Relaxed point defects in SrBaCdTe3 (Pnma)

Each is one defect in a periodic cell, named by the atoms that it adds and removes. Nearby atoms may have rearranged, and its site needn't be the most stable one. Unless it was free, the lattice is the bulk crystal's, which may come from another functional.

Cd in place of one Te atom (Ba12Cd13Sr12Te35, charge -2), relaxed in r2SCAN+rVV10:
72
Lattice="9.7355 0 0 0 13.8982 0 0 0 19.1101" pbc="T T T"
Ba 7.392 1.164 0.691
Ba 7.406 5.791 0.657
Ba 7.402 10.439 0.652
Te 1.044 1.154 1.492
Te 1.063 5.801 1.484
Te 1.062 10.405 1.48
Te 5.047 3.47 1.892
Te 5.044 8.11 1.852
Te 5.043 12.751 1.887
Cd 3.621 5.791 2.623
Cd 3.619 10.429 2.62
Cd 3.595 1.161 2.666
Sr 0.634 8.109 4.143
Sr 0.629 3.461 4.167
Te 7.798 5.787 4.202
Te 7.798 10.435 4.197
Sr 0.627 12.761 4.164
Te 7.799 1.166 4.286
Te 2.898 5.799 5.328
Te 2.895 10.434 5.324
Te 2.872 1.164 5.365
Sr 5.474 3.459 5.428
Sr 5.499 8.111 5.369
Sr 5.476 12.762 5.424
Cd 8.481 5.788 6.944
Cd 8.485 10.425 6.938
Cd 8.377 1.157 7.107
Te 0.183 3.471 7.632
Te 0.206 8.106 7.635
Te 0.186 12.743 7.622
Te 5.741 1.153 8.02
Te 5.882 5.867 7.972
Te 5.889 10.352 7.97
Ba 2.502 5.779 8.952
Ba 2.501 10.442 8.952
Ba 2.339 1.164 9.245
Ba 7.159 3.557 10.189
Ba 7.17 12.658 10.193
Ba 7.314 8.106 10.262
Te 3.876 8.114 11.072
Te 3.857 12.654 11.144
Cd 9.155 1.161 11.197
Te 3.846 3.572 11.159
Te 9.622 5.78 11.439
Te 9.62 10.439 11.442
Cd 1.245 8.109 12.118
Cd 1.112 13.107 12.145
Cd 1.097 3.115 12.161
Sr 4.163 1.158 13.672
Sr 4.231 5.78 13.709
Sr 4.23 10.438 13.703
Te 6.908 3.396 13.753
Te 6.831 8.1 13.786
Te 6.905 12.804 13.754
Sr 9.281 1.16 14.893
Te 2.011 3.544 14.942
Sr 9.153 5.769 14.87
Te 1.969 8.102 14.872
Sr 9.155 10.444 14.87
Te 2.007 12.664 14.934
Cd 6.163 3.448 16.439
Cd 6.158 12.77 16.44
Cd 6.166 8.108 16.495
Te 4.759 10.434 17.249
Te 4.731 1.161 17.272
Te 4.762 5.78 17.255
Te 8.714 3.466 17.617
Te 8.734 8.119 17.608
Te 8.712 12.766 17.609
Ba 2.374 3.473 18.416
Ba 2.386 8.102 18.38
Ba 2.372 12.739 18.412

Cd in place of one Te atom (Ba12Cd13Sr12Te35, charge -4), relaxed in r2SCAN+rVV10:
72
Lattice="9.7355 0 0 0 13.8982 0 0 0 19.1101" pbc="T T T"
Ba 7.413 1.183 0.693
Ba 7.405 5.812 0.668
Ba 7.408 10.449 0.656
Te 1.092 1.164 1.45
Te 1.056 5.804 1.472
Te 1.063 10.43 1.478
Te 5.049 3.502 1.82
Te 5.043 8.128 1.823
Te 5.05 12.746 1.805
Cd 3.657 1.173 2.599
Cd 3.633 5.804 2.585
Cd 3.643 10.448 2.596
Sr 0.624 3.433 4.131
Sr 0.622 12.82 4.139
Te 7.847 1.178 4.179
Te 7.826 5.849 4.181
Sr 0.688 8.125 4.154
Te 7.818 10.41 4.177
Te 2.988 1.181 5.297
Te 2.964 5.799 5.286
Te 2.963 10.465 5.288
Sr 5.647 3.411 5.391
Sr 5.521 8.126 5.356
Sr 5.644 12.833 5.39
Cd 8.528 5.774 6.941
Cd 8.527 10.458 6.936
Te 0.299 3.507 7.442
Te 0.304 12.716 7.457
Te 0.218 8.116 7.623
Te 5.934 1.153 7.933
Te 5.916 5.852 7.952
Te 5.921 10.365 7.967
Cd 8.79 1.157 8.66
Ba 2.505 5.773 8.893
Ba 2.516 10.446 8.895
Ba 2.578 1.167 9.019
Ba 7.296 8.105 10.235
Ba 7.112 3.57 10.286
Ba 7.113 12.639 10.318
Te 3.804 3.587 11.129
Te 3.857 8.107 11.069
Te 3.796 12.641 11.129
Cd 8.988 1.159 11.439
Te 9.6 5.766 11.408
Te 9.597 10.432 11.425
Cd 1.059 3.046 12.069
Cd 1.217 8.097 12.083
Cd 1.047 13.154 12.078
Sr 4.132 1.132 13.652
Sr 4.182 5.733 13.719
Sr 4.165 10.422 13.705
Te 6.773 3.4 13.822
Te 6.79 8.057 13.777
Te 6.74 12.689 13.849
Sr 9.159 1.122 14.696
Sr 9.1 5.707 14.836
Sr 9.104 10.44 14.847
Te 1.961 3.501 14.905
Te 1.906 8.067 14.854
Te 1.955 12.648 14.904
Cd 6.072 3.519 16.49
Cd 6.102 8.101 16.479
Cd 6.081 12.727 16.531
Te 4.694 1.169 17.276
Te 4.679 5.84 17.343
Te 4.682 10.382 17.299
Te 8.669 3.507 17.595
Te 8.681 8.132 17.579
Te 8.682 12.76 17.596
Ba 2.327 3.48 18.364
Ba 2.301 8.117 18.374
Ba 2.338 12.748 18.363

Cd in place of one Te atom (Ba12Cd13Sr12Te35, charge +1, atomic moments summing to 0.4 μB), relaxed in r2SCAN+rVV10:
72
Lattice="9.7355 0 0 0 13.8982 0 0 0 19.1101" pbc="T T T"
Ba 7.004 1.167 0.524
Ba 7.36 5.75 0.7
Ba 7.364 10.462 0.704
Cd 0.557 1.172 1.452
Te 1.026 5.692 1.528
Te 1.031 10.517 1.533
Te 5.049 8.105 1.887
Te 4.944 3.464 1.961
Te 4.958 12.746 1.96
Cd 3.226 1.149 2.357
Cd 3.588 5.831 2.637
Cd 3.594 10.382 2.639
Te 8.286 1.155 3.868
Te 7.808 5.78 4.25
Sr 0.62 8.106 4.189
Te 7.807 10.434 4.254
Sr 0.767 3.656 4.383
Sr 0.768 12.557 4.384
Te 2.957 1.163 5.215
Sr 5.487 3.519 5.371
Te 2.992 5.889 5.388
Sr 5.58 8.106 5.448
Te 2.99 10.328 5.391
Sr 5.484 12.693 5.37
Cd 8.563 1.155 6.724
Cd 8.461 5.793 6.987
Cd 8.46 10.42 6.99
Te 0.161 3.464 7.717
Te 0.167 8.106 7.691
Te 0.163 12.748 7.721
Te 5.994 1.151 7.852
Te 5.9 5.773 8.082
Te 5.899 10.422 8.083
Ba 2.566 1.16 8.809
Ba 2.512 5.808 8.921
Ba 2.511 10.411 8.922
Ba 7.229 3.442 10.214
Ba 7.227 12.759 10.216
Ba 7.22 8.099 10.256
Te 3.849 3.453 11.035
Te 3.848 12.772 11.037
Te 3.83 8.111 11.101
Te 9.585 1.156 11.407
Te 9.565 5.782 11.436
Te 9.565 10.427 11.434
Cd 1.274 3.468 12.152
Cd 1.251 8.104 12.199
Cd 1.273 12.741 12.156
Sr 4.222 1.154 13.659
Sr 4.236 5.787 13.725
Sr 4.236 10.418 13.727
Te 6.825 3.473 13.772
Te 6.826 8.098 13.8
Te 6.826 12.725 13.781
Sr 9.11 1.155 14.934
Te 1.936 3.474 14.877
Te 1.948 8.101 14.919
Te 1.932 12.723 14.882
Sr 9.111 5.79 14.957
Sr 9.11 10.414 14.956
Cd 6.163 3.486 16.481
Cd 6.153 8.103 16.514
Cd 6.173 12.729 16.492
Te 4.626 1.158 17.089
Te 4.709 5.785 17.254
Te 4.715 10.425 17.252
Te 8.714 3.427 17.649
Te 8.699 8.113 17.666
Te 8.72 12.802 17.676
Ba 2.394 3.476 18.401
Ba 2.403 12.733 18.403
Ba 2.345 8.106 18.477

Cd in place of one Te atom (Ba12Cd13Sr12Te35, charge -3, atomic moments summing to 0.3 μB), relaxed in r2SCAN+rVV10:
72
Lattice="9.7355 0 0 0 13.8982 0 0 0 19.1101" pbc="T T T"
Ba 7.41 1.177 0.711
Ba 7.405 5.805 0.664
Ba 7.404 10.442 0.659
Te 1.088 1.162 1.453
Te 1.055 5.806 1.473
Te 1.055 10.414 1.471
Te 5.042 3.503 1.811
Te 5.039 8.12 1.816
Te 5.043 12.735 1.807
Cd 3.655 1.17 2.599
Cd 3.626 5.801 2.6
Cd 3.627 10.438 2.599
Sr 0.617 3.426 4.132
Sr 0.615 12.818 4.129
Te 7.843 1.176 4.193
Te 7.818 5.844 4.188
Sr 0.679 8.122 4.159
Te 7.813 10.409 4.188
Te 2.977 1.175 5.298
Te 2.956 5.797 5.3
Te 2.954 10.454 5.299
Sr 5.631 3.411 5.376
Sr 5.514 8.121 5.366
Sr 5.631 12.83 5.373
Cd 8.506 5.768 6.943
Cd 8.505 10.459 6.944
Te 0.28 3.493 7.458
Te 0.291 12.727 7.451
Te 0.198 8.112 7.63
Te 5.91 1.155 7.939
Te 5.905 5.817 7.983
Te 5.908 10.393 7.987
Cd 8.724 1.151 8.566
Ba 2.493 5.77 8.891
Ba 2.494 10.453 8.894
Ba 2.553 1.166 8.994
Ba 7.266 8.104 10.214
Ba 7.115 3.556 10.312
Ba 7.11 12.654 10.33
Te 3.777 3.558 11.141
Te 3.85 8.111 11.06
Te 3.772 12.674 11.14
Cd 9.263 1.156 11.278
Te 9.576 5.809 11.41
Te 9.571 10.398 11.42
Cd 1.02 3.208 12.122
Cd 1.235 8.103 12.106
Cd 1.015 12.999 12.128
Sr 4.128 1.141 13.678
Sr 4.187 5.759 13.708
Sr 4.181 10.422 13.701
Te 6.785 3.421 13.812
Te 6.795 8.074 13.771
Te 6.773 12.717 13.822
Sr 9.185 1.136 14.724
Te 1.964 3.515 14.907
Sr 9.105 5.746 14.866
Te 1.923 8.082 14.863
Sr 9.104 10.429 14.873
Te 1.959 12.651 14.911
Cd 6.106 3.476 16.504
Cd 6.127 8.106 16.479
Cd 6.109 12.747 16.519
Te 4.682 1.16 17.256
Te 4.702 5.81 17.267
Te 4.706 10.405 17.259
Te 8.686 3.496 17.594
Te 8.7 8.124 17.581
Te 8.692 12.758 17.594
Ba 2.339 3.484 18.385
Ba 2.341 8.11 18.385
Ba 2.344 12.737 18.386
